Relaxed crystal structures

NaCdPO4 (Pnma), relaxed in r2SCAN+rVV10:
{"group": "Pnma", "cell": {"a": 10.794, "b": 6.491, "c": 5.022}, "sites": [["Na", "4a", 0, 0, 0], ["Cd", "4c", 0.2151, 0.25, 0.4804], ["P", "4c", 0.398, 0.25, 0.9293], ["O", "4c", 0.0316, 0.25, 0.6796], ["O", "4c", 0.3958, 0.25, 0.2342], ["O", "8d", 0.1699, 0.5611, 0.3054]]}

NaMgPO4 (Pnma), relaxed in r2SCAN+rVV10:
{"group": "Pnma", "cell": {"a": 10.228, "b": 6.11, "c": 4.905}, "sites": [["Na", "4a", 0, 0, 0], ["Mg", "4c", 0.2187, 0.25, 0.4966], ["P", "4c", 0.3926, 0.25, 0.9402], ["O", "4c", 0.0363, 0.25, 0.6541], ["O", "4c", 0.3831, 0.25, 0.2508], ["O", "8d", 0.1776, 0.5514, 0.3059]]}

NaMgPO4 (Pca21), relaxed in r2SCAN+rVV10:
{"group": "Pca2_1", "cell": {"a": 10.376, "b": 5.173, "c": 13.902}, "sites": [["Na", "4a", 0.9914, 0.5828, 0.06], ["Na", "4a", 0.3053, -0.0289, 0.3269], ["Mg", "4a", 0.0414, 0.0626, 0.1928], ["Mg", "4a", 0.2372, 0.4759, 0.9446], ["P", "4a", 0.2868, -0.0419, 0.0745], ["P", "4a", 0.0165, 0.5663, 0.3157], ["O", "4a", 0.3142, 0.1869, 0.0065], ["O", "4a", 0.1932, 0.7663, 1.0252], ["O", "4a", 0.4162, 0.825, 0.0969], ["O", "4a", 0.2236, 0.0573, 0.1677], ["O", "4a", 0.9993, 0.2727, 0.3026], ["O", "4a", 0.9912, 0.7098, 0.2207], ["O", "4a", 0.1542, 0.6288, 0.3495], ["O", "4a", 0.9194, 0.6593, 0.3925]]}

NaAlSiO4 (Pca21), relaxed in r2SCAN+rVV10:
{"group": "Pca2_1", "cell": {"a": 10.125, "b": 5.064, "c": 14.111}, "sites": [["Na", "4a", 0.9931, 0.5588, 0.06], ["Na", "4a", 0.2947, 0.9976, 0.3202], ["Al", "4a", 0.0339, 0.0421, 0.1913], ["Al", "4a", 0.2327, 0.4883, 0.9409], ["Si", "4a", 0.2827, 0.978, 0.0697], ["Si", "4a", 0.0197, 0.5436, 0.3135], ["O", "4a", 0.3085, 0.2272, -0.0009], ["O", "4a", 0.197, 0.7501, 0.0165], ["O", "4a", 0.4273, 0.8642, 0.0997], ["O", "4a", 0.2006, 0.0718, 0.163], ["O", "4a", 0.0001, 0.2312, 0.2915], ["O", "4a", 0.9926, 0.715, 0.2179], ["O", "4a", 0.1686, 0.6069, 0.3497], ["O", "4a", 0.9154, 0.6305, 0.3956]]}

Na3Al(PO4)2 (P-4c2), relaxed in r2SCAN+rVV10:
{"group": "P-4c2", "cell": {"a": 7.218, "c": 7.426}, "sites": [["Na", "4i", 0, 0.5, 0.447], ["Na", "2d", 0.5, 0.5, 0], ["Al", "2c", 0, 0, 0], ["P", "4e", 0.2356, 0.2356, 0.25], ["O", "8j", 0.0744, 0.2009, 0.3892], ["O", "8j", 0.4247, 0.2115, 0.334]]}

Na7P5O16 (P1), relaxed in r2SCAN+rVV10:
{"group": "P1", "cell": {"a": 6.209, "b": 6.163, "c": 13.48, "alpha": 72.44, "beta": 95.95, "gamma": 128.22}, "sites": [["Na", "1a", 0.679, 0.501, 0.985], ["Na", "1a", 0.3811, 0.6255, 0.1192], ["Na", "1a", 0.2949, 0.6998, 0.3281], ["Na", "1a", 0.592, 0.9736, 0.5102], ["Na", "1a", 0.2653, 0.2405, 0.5673], ["Na", "1a", 0.3268, 0.9598, 0.8855], ["Na", "1a", 1.0205, 0.181, 0.7642], ["P", "1a", 0.0062, 0.2181, -0.0131], ["P", "1a", 0.9846, 0.8196, 0.1711], ["P", "1a", 0.9883, 1.0131, 0.3505], ["P", "1a", 0.9489, 0.5822, 0.5351], ["P", "1a", 0.7585, 0.6299, 0.7135], ["O", "1a", 1.0346, 0.1161, 0.1152], ["O", "1a", 0.9631, 0.8042, 0.2945], ["O", "1a", 1.0738, 0.9078, 0.464], ["O", "1a", 0.9642, 0.6029, 0.6508], ["O", "1a", 0.8833, 0.6723, 0.8137], ["O", "1a", 0.0426, 1.0471, 0.939], ["O", "1a", 0.2516, 0.5369, 0.9576], ["O", "1a", 0.7231, 0.1402, 0.9833], ["O", "1a", 0.2349, 0.8444, 0.1583], ["O", "1a", 0.7163, 0.5742, 0.1489], ["O", "1a", 0.2261, 0.3212, 0.3038], ["O", "1a", 0.7139, 0.9348, 0.371], ["O", "1a", 0.1582, 0.5469, 0.5158], ["O", "1a", 0.6618, 0.3696, 0.5143], ["O", "1a", -0.1924, 0.9035, 0.6415], ["O", "1a", 0.4688, 0.3522, 0.7216]]}

Na4Si5O12 (Ima2), relaxed in r2SCAN+rVV10:
{"group": "Ima2", "cell": {"a": 36.002, "b": 6.439, "c": 4.86}, "sites": [["Na", "8c", 0.0813, 0.9004, 0.41], ["Na", "8c", 0.1317, 0.101, 0.882], ["Si", "8c", 0.04, 0.1047, -0.0535], ["Si", "8c", 0.1723, 0.8926, 0.3446], ["Si", "4b", 0.25, 0.1124, 0.3291], ["O", "4a", 0, 0, 0.8857], ["O", "8c", 0.0736, 0.952, 0.8872], ["O", "8c", 0.042, 0.1768, 0.2717], ["O", "8c", 0.1399, 0.0524, 0.4085], ["O", "8c", 0.1686, 0.8246, 0.0193], ["O", "8c", 0.2137, 0.9793, 0.4027], ["O", "4b", 0.25, 0.1743, 1.0066]]}

NaAlSiO4 (P21), relaxed in r2SCAN+rVV10:
{"group": "P2_1", "cell": {"a": 7.243, "b": 5.196, "c": 15.359, "beta": 82.6}, "sites": [["Na", "2a", 0.3723, 0.62, 0.2559], ["Na", "2a", 0.653, 0.105, 0.2784], ["Na", "2a", -0.0407, 0.1176, 0.0803], ["Si", "2a", 0.1288, 0.1228, 0.2654], ["Si", "2a", 0.595, 0.5833, 0.3863], ["Si", "2a", 0.6823, 0.6376, 0.0725], ["Al", "2a", 0.92, 0.6253, 0.2194], ["Al", "2a", 0.3224, 0.0831, 0.4236], ["Al", "2a", 0.4413, 0.1365, 0.1099], ["O", "2a", 0.0991, 0.4236, 0.2407], ["O", "2a", 0.967, 0.9576, 0.2238], ["O", "2a", 0.1288, 1.0586, 0.3667], ["O", "2a", 0.3328, 1.0432, 0.2127], ["O", "2a", 0.7177, 0.5555, 0.288], ["O", "2a", 0.8787, 0.5642, 0.1087], ["O", "2a", 0.2797, 0.0628, 0.5363], ["O", "2a", 0.4411, 0.3597, 0.3826], ["O", "2a", 0.4871, 0.8528, 0.3803], ["O", "2a", 0.2848, 0.0953, 0.0332], ["O", "2a", 0.5143, 0.4567, 0.1174], ["O", "2a", 0.6423, 0.9415, 0.0949]]}

Na7P5O16 (C2/c), relaxed in r2SCAN+rVV10:
{"group": "C2/c", "cell": {"a": 26.915, "b": 5.47, "c": 10.985, "beta": 104.4}, "sites": [["Na", "4a", 0, 0, 0], ["Na", "8f", 0.1043, -0.0999, 0.4749], ["Na", "8f", 0.1998, 0.2287, 0.2026], ["Na", "8f", 0.2087, 0.2236, 0.5621], ["P", "4e", 0, 0.6732, 0.25], ["P", "8f", 0.0917, 0.5822, 0.1726], ["P", "8f", 0.1877, 0.6964, 0.3657], ["O", "8f", 0.0285, 0.8114, 0.3616], ["O", "8f", 0.04, 0.4875, 0.21], ["O", "8f", 0.0786, 0.7895, 0.0819], ["O", "8f", 0.1177, 0.3638, 0.1365], ["O", "8f", 0.125, 0.6832, 0.3051], ["O", "8f", 0.1897, 0.8433, 0.4837], ["O", "8f", 0.2105, 0.8237, 0.2685], ["O", "8f", 0.2062, 0.4346, 0.3887]]}

Na5Li2P5O16 (C2/c), relaxed in r2SCAN+rVV10:
{"group": "C2/c", "cell": {"a": 27.059, "b": 5.256, "c": 10.045, "beta": 106.06}, "sites": [["Na", "4a", 0, 0, 0], ["Na", "8f", 0.1028, 0.9835, 0.4362], ["Na", "8f", 0.2007, 0.2169, 0.1969], ["Li", "8f", 0.2157, 0.183, 0.5498], ["P", "4e", 0, 0.6153, 0.25], ["P", "8f", 0.0882, 0.5083, 0.1562], ["P", "8f", 0.1856, 0.6778, 0.3528], ["O", "8f", 0.0307, 0.762, 0.3706], ["O", "8f", 0.0384, 0.4173, 0.2051], ["O", "8f", 0.0725, 0.7102, 0.0494], ["O", "8f", 0.1147, 0.2711, 0.1333], ["O", "8f", 0.1236, 0.6397, 0.2966], ["O", "8f", 0.1894, 0.8754, 0.4644], ["O", "8f", 0.2054, 0.7652, 0.2319], ["O", "8f", 0.2088, 0.4207, 0.4063]]}

Na6LiP5O16 (Cc), relaxed in r2SCAN+rVV10:
{"group": "Cc", "cell": {"a": 26.96, "b": 5.668, "c": 9.976, "beta": 98.03}, "sites": [["Na", "4a", 0.019, 0.2723, 0.046], ["Na", "4a", 0.1275, 0.9264, 0.4515], ["Na", "4a", 0.9344, 0.9219, -0.0301], ["Na", "4a", 0.2339, 0.208, 0.1694], ["Na", "4a", 0.8317, 0.2208, 0.2483], ["Li", "4a", 0.2119, 0.2353, 0.5102], ["Na", "4a", 0.8123, 0.1953, 0.9195], ["P", "4a", 0.0332, 0.7309, 0.2152], ["P", "4a", 0.1323, 0.5576, 0.1458], ["P", "4a", 0.9379, 0.5535, 0.2785], ["P", "4a", 0.2165, 0.7132, 0.3361], ["P", "4a", 0.847, 0.7091, 0.0964], ["O", "4a", 0.053, 0.8133, 0.3535], ["O", "4a", 1.0142, 0.9022, 0.1073], ["O", "4a", 0.0734, 0.5559, 0.1593], ["O", "4a", 0.9916, 0.5282, 0.2207], ["O", "4a", 0.1414, 0.7129, 0.0309], ["O", "4a", 0.9463, 0.6965, 0.4054], ["O", "4a", 0.1478, 0.3056, 0.1411], ["O", "4a", 0.9181, 0.3098, 0.2826], ["O", "4a", 0.1553, 0.6789, 0.2851], ["O", "4a", 0.9076, 0.7062, 0.1608], ["O", "4a", 0.2162, 0.9088, 0.4397], ["O", "4a", 0.8493, 0.8605, -0.0268], ["O", "4a", 0.2391, 0.7837, 0.2107], ["O", "4a", 0.8195, 0.8237, 0.2025], ["O", "4a", 0.2342, 0.4743, 0.3925], ["O", "4a", 0.8314, 0.458, 0.0693]]}

Na5Li2P5O16 (Cc), relaxed in r2SCAN+rVV10:
{"group": "Cc", "cell": {"a": 26.819, "b": 5.501, "c": 9.728, "beta": 98.91}, "sites": [["Na", "4a", 0.019, 0.2623, 0.046], ["Na", "4a", 0.1281, 0.9475, 0.4464], ["Na", "4a", 0.9284, 0.9485, 0.9839], ["Na", "4a", 0.2338, 0.1974, 0.1948], ["Na", "4a", 0.8295, 0.2062, 0.2497], ["Li", "4a", 0.2155, 0.2257, 0.5248], ["Li", "4a", 0.8134, 0.1862, 0.9255], ["P", "4a", 0.0317, 0.7203, 0.2162], ["P", "4a", 0.1326, 0.5331, 0.1533], ["P", "4a", 0.9369, 0.5257, 0.2815], ["P", "4a", 0.2184, 0.6947, 0.3494], ["P", "4a", 0.8443, 0.6922, 0.1029], ["O", "4a", 0.0525, 0.82, 0.3548], ["O", "4a", 0.0098, 0.8844, 0.1015], ["O", "4a", 0.0731, 0.546, 0.1622], ["O", "4a", 0.9918, 0.5045, 0.2287], ["O", "4a", 0.1439, 0.6857, 0.0352], ["O", "4a", 0.9443, 0.6729, 0.4117], ["O", "4a", 0.1453, 0.2692, 0.1541], ["O", "4a", 0.9169, 0.274, 0.2832], ["O", "4a", 0.1569, 0.6583, 0.296], ["O", "4a", 0.9062, 0.6789, 0.1573], ["O", "4a", 0.2175, 0.8893, 0.4583], ["O", "4a", 0.8429, 0.8838, 0.9905], ["O", "4a", 0.2406, 0.775, 0.2224], ["O", "4a", 0.8211, 0.7746, 0.2286], ["O", "4a", 0.2385, 0.4471, 0.4007], ["O", "4a", 0.8278, 0.4419, 0.0529]]}

Na6LiP5O16 (Cc), relaxed in r2SCAN+rVV10:
{"group": "Cc", "cell": {"a": 26.556, "b": 5.565, "c": 10.235, "beta": 100.14}, "sites": [["Na", "4a", 0.019, 0.2737, 0.046], ["Na", "4a", 0.1294, 0.9311, 0.4594], ["Na", "4a", 0.9289, 0.9279, 0.9821], ["Na", "4a", 0.2297, 0.2083, 0.197], ["Na", "4a", 0.8295, 0.2148, 0.2562], ["Na", "4a", 0.2287, 0.2067, 0.5368], ["Li", "4a", 0.8157, 0.1876, 0.917], ["P", "4a", 0.0305, 0.7366, 0.2249], ["P", "4a", 0.1309, 0.5491, 0.1555], ["P", "4a", 0.9355, 0.5421, 0.2792], ["P", "4a", 0.2193, 0.6872, 0.3557], ["P", "4a", 0.8412, 0.6926, 0.0992], ["O", "4a", 0.053, 0.8127, 0.3616], ["O", "4a", 0.0065, 0.915, 0.125], ["O", "4a", 0.0707, 0.5793, 0.1606], ["O", "4a", 0.9904, 0.5176, 0.2297], ["O", "4a", 0.1438, 0.6978, 0.045], ["O", "4a", 0.9426, 0.7037, 0.3975], ["O", "4a", 0.1398, 0.2845, 0.1543], ["O", "4a", 0.9159, 0.2947, 0.2922], ["O", "4a", 0.1571, 0.662, 0.2941], ["O", "4a", 0.9039, 0.6715, 0.1515], ["O", "4a", 0.2162, 0.8273, 0.4794], ["O", "4a", 0.8406, 0.8745, 0.9883], ["O", "4a", 0.2434, 0.8202, 0.2536], ["O", "4a", 0.8198, 0.785, 0.2187], ["O", "4a", 0.2404, 0.4348, 0.3767], ["O", "4a", 0.8225, 0.4425, 0.0552]]}
